Relaxed structures from a DFT study of HF adsorbed on bare Ru(0001)

They can include metastable forms and reference structures, such as a clean host or a free molecule. Learned potentials proposed many of the starting structures, and made any amorphous part.

A slab (FHRu64), relaxed in r2SCAN+rVV10 with the first 32 atoms held:
66
Lattice="10.788 0 0 -5.394 9.3427 0 0 0 23" pbc="T T F"
Ru 0 1.557 5
Ru 2.697 1.557 5
Ru 5.394 1.557 5
Ru 8.091 1.557 5
Ru -1.349 3.893 5
Ru 1.349 3.893 5
Ru 4.045 3.893 5
Ru 6.743 3.893 5
Ru -2.697 6.229 5
Ru 0 6.229 5
Ru 2.697 6.229 5
Ru 5.394 6.229 5
Ru -4.045 8.564 5
Ru -1.349 8.564 5
Ru 1.349 8.564 5
Ru 4.045 8.564 5
Ru 1.349 0.779 7.126
Ru 4.045 0.779 7.126
Ru 6.743 0.779 7.126
Ru 9.44 0.779 7.126
Ru 0 3.114 7.126
Ru 2.697 3.114 7.126
Ru 5.394 3.114 7.126
Ru 8.091 3.114 7.126
Ru -1.349 5.45 7.126
Ru 1.349 5.45 7.126
Ru 4.045 5.45 7.126
Ru 6.743 5.45 7.126
Ru -2.697 7.786 7.126
Ru 0 7.786 7.126
Ru 2.697 7.786 7.126
Ru 5.394 7.786 7.126
Ru 0.011 1.552 9.25
Ru 8.099 1.552 9.249
Ru -1.339 3.885 9.244
Ru 1.36 3.886 9.249
Ru 4.055 3.887 9.245
Ru 6.751 3.886 9.248
Ru -2.687 6.225 9.246
Ru 0.009 6.225 9.246
Ru 2.707 6.224 9.247
Ru 5.403 6.224 9.246
Ru -4.036 8.56 9.242
Ru 1.358 8.56 9.242
Ru 4.055 8.558 9.248
Ru 2.705 1.554 9.252
Ru 5.405 1.553 9.251
Ru -1.339 8.558 9.252
Ru 1.339 0.774 11.294
Ru 4.05 0.783 11.316
Ru 6.762 0.776 11.294
Ru 9.444 0.774 11.297
Ru 0.007 3.11 11.296
Ru 2.696 3.124 11.294
Ru 5.407 3.125 11.294
Ru 8.095 3.11 11.297
Ru 4.05 5.444 11.296
Ru -1.343 5.453 11.297
Ru 1.353 5.451 11.296
Ru 6.747 5.451 11.296
Ru -2.698 7.764 11.295
Ru 0.009 7.765 11.294
Ru 2.696 7.785 11.298
Ru 5.405 7.786 11.298
H -1.363 8.976 13.629
F 4.046 0.565 13.755

A slab (FHRu64), relaxed in r2SCAN+rVV10 with the first 32 atoms held:
66
Lattice="10.788 0 0 -5.394 9.3427 0 0 0 23" pbc="T T F"
Ru 0 1.557 5
Ru 2.697 1.557 5
Ru 5.394 1.557 5
Ru 8.091 1.557 5
Ru -1.349 3.893 5
Ru 1.349 3.893 5
Ru 4.045 3.893 5
Ru 6.743 3.893 5
Ru -2.697 6.229 5
Ru 0 6.229 5
Ru 2.697 6.229 5
Ru 5.394 6.229 5
Ru -4.045 8.564 5
Ru -1.349 8.564 5
Ru 1.349 8.564 5
Ru 4.045 8.564 5
Ru 1.349 0.779 7.126
Ru 4.045 0.779 7.126
Ru 6.743 0.779 7.126
Ru 9.44 0.779 7.126
Ru 0 3.114 7.126
Ru 2.697 3.114 7.126
Ru 5.394 3.114 7.126
Ru 8.091 3.114 7.126
Ru -1.349 5.45 7.126
Ru 1.349 5.45 7.126
Ru 4.045 5.45 7.126
Ru 6.743 5.45 7.126
Ru -2.697 7.786 7.126
Ru 0 7.786 7.126
Ru 2.697 7.786 7.126
Ru 5.394 7.786 7.126
Ru 2.707 1.552 9.245
Ru 5.403 1.551 9.247
Ru 8.103 1.552 9.244
Ru 1.361 3.889 9.249
Ru 4.052 3.887 9.249
Ru 6.752 3.888 9.242
Ru -2.686 6.222 9.249
Ru 0.01 6.222 9.245
Ru 2.705 6.222 9.249
Ru 5.404 6.223 9.245
Ru -4.037 8.561 9.249
Ru -1.338 8.559 9.247
Ru 1.357 8.559 9.246
Ru 4.056 8.559 9.243
Ru 0.01 1.551 9.253
Ru -1.34 3.888 9.253
Ru 1.359 0.762 11.295
Ru 4.047 0.777 11.297
Ru 6.755 0.781 11.3
Ru 9.433 0.765 11.294
Ru 0.008 3.114 11.316
Ru 2.717 3.113 11.294
Ru 5.401 3.11 11.297
Ru 8.081 3.104 11.293
Ru 4.049 5.446 11.296
Ru 6.75 5.444 11.296
Ru -1.352 5.46 11.294
Ru 1.363 5.46 11.295
Ru -2.691 7.785 11.296
Ru 0.005 7.779 11.297
Ru 2.702 7.786 11.296
Ru 5.398 7.786 11.296
H -0.964 2.533 13.638
F -0.163 3.011 13.758

A slab (FHRu64), relaxed in rev-vdW-DF2 with the first 32 atoms held:
66
Lattice="10.8452 0 0 -5.4226 9.3922 0 0 0 23.1219" pbc="T T F"
Ru 0 1.565 5.027
Ru 2.711 1.565 5.027
Ru 5.423 1.565 5.027
Ru 8.134 1.565 5.027
Ru -1.356 3.914 5.027
Ru 1.356 3.914 5.027
Ru 4.066 3.914 5.027
Ru 6.779 3.914 5.027
Ru -2.711 6.262 5.027
Ru 0 6.262 5.027
Ru 2.711 6.262 5.027
Ru 5.423 6.262 5.027
Ru -4.066 8.609 5.027
Ru -1.356 8.609 5.027
Ru 1.356 8.609 5.027
Ru 4.066 8.609 5.027
Ru 1.356 0.783 7.164
Ru 4.066 0.783 7.164
Ru 6.779 0.783 7.164
Ru 9.49 0.783 7.164
Ru 0 3.131 7.164
Ru 2.711 3.131 7.164
Ru 5.423 3.131 7.164
Ru 8.134 3.131 7.164
Ru -1.356 5.479 7.164
Ru 1.356 5.479 7.164
Ru 4.066 5.479 7.164
Ru 6.779 5.479 7.164
Ru -2.711 7.827 7.164
Ru 0 7.827 7.164
Ru 2.711 7.827 7.164
Ru 5.423 7.827 7.164
Ru 0.005 1.562 9.299
Ru 2.719 1.562 9.3
Ru 5.428 1.561 9.293
Ru 8.143 1.561 9.296
Ru -1.348 3.908 9.297
Ru 1.362 3.909 9.29
Ru 4.073 3.908 9.294
Ru 6.787 3.91 9.293
Ru -2.705 6.26 9.296
Ru 0.008 6.258 9.295
Ru 2.717 6.258 9.294
Ru 5.43 6.259 9.296
Ru -4.06 8.604 9.299
Ru -1.349 8.605 9.291
Ru 1.362 8.605 9.295
Ru 4.075 8.606 9.293
Ru 1.352 0.777 11.374
Ru 4.085 0.786 11.356
Ru 6.778 0.779 11.357
Ru 9.481 0.779 11.355
Ru -0.001 3.141 11.355
Ru 2.726 3.14 11.357
Ru 5.422 3.127 11.358
Ru 8.139 3.129 11.357
Ru -1.351 5.478 11.357
Ru 1.359 5.472 11.359
Ru 4.068 5.476 11.356
Ru 6.782 5.478 11.357
Ru -2.701 7.815 11.355
Ru 0 7.828 11.359
Ru 2.716 7.827 11.357
Ru 5.419 7.815 11.356
H 2.415 1.392 13.659
F 1.616 0.929 13.9

A slab (FHRu64), relaxed in vdW-DF2 with the first 32 atoms held:
66
Lattice="11.1785 0 0 -5.5893 9.6809 0 0 0 23.8326" pbc="T T F"
Ru 0 1.613 5.181
Ru 2.795 1.613 5.181
Ru 5.589 1.613 5.181
Ru 8.384 1.613 5.181
Ru -1.398 4.034 5.181
Ru 1.398 4.034 5.181
Ru 4.191 4.034 5.181
Ru 6.987 4.034 5.181
Ru -2.795 6.455 5.181
Ru 0 6.455 5.181
Ru 2.795 6.455 5.181
Ru 5.589 6.455 5.181
Ru -4.191 8.874 5.181
Ru -1.398 8.874 5.181
Ru 1.398 8.874 5.181
Ru 4.191 8.874 5.181
Ru 1.398 0.807 7.384
Ru 4.191 0.807 7.384
Ru 6.987 0.807 7.384
Ru 9.782 0.807 7.384
Ru 0 3.227 7.384
Ru 2.795 3.227 7.384
Ru 5.589 3.227 7.384
Ru 8.384 3.227 7.384
Ru -1.398 5.647 7.384
Ru 1.398 5.647 7.384
Ru 4.191 5.647 7.384
Ru 6.987 5.647 7.384
Ru -2.795 8.068 7.384
Ru 0 8.068 7.384
Ru 2.795 8.068 7.384
Ru 5.589 8.068 7.384
Ru 0.005 1.61 9.584
Ru 2.801 1.61 9.586
Ru 5.594 1.61 9.579
Ru 8.392 1.61 9.582
Ru -1.39 4.029 9.582
Ru 1.403 4.03 9.576
Ru 4.198 4.029 9.579
Ru 6.995 4.031 9.578
Ru -2.789 6.452 9.581
Ru 0.007 6.451 9.58
Ru 2.8 6.451 9.58
Ru 5.596 6.452 9.581
Ru -4.186 8.87 9.584
Ru -1.391 8.87 9.577
Ru 1.403 8.87 9.58
Ru 4.199 8.871 9.579
Ru 1.395 0.803 11.717
Ru 4.207 0.81 11.703
Ru 6.986 0.804 11.704
Ru 9.775 0.805 11.703
Ru -0.001 3.235 11.703
Ru 2.807 3.234 11.704
Ru 5.588 3.224 11.705
Ru 8.388 3.225 11.704
Ru -1.393 5.647 11.704
Ru 1.4 5.641 11.705
Ru 4.192 5.644 11.703
Ru 6.99 5.647 11.705
Ru -2.786 8.058 11.703
Ru 0 8.069 11.705
Ru 2.799 8.067 11.704
Ru 5.587 8.058 11.703
H 2.447 1.435 14.327
F 1.654 0.961 14.524
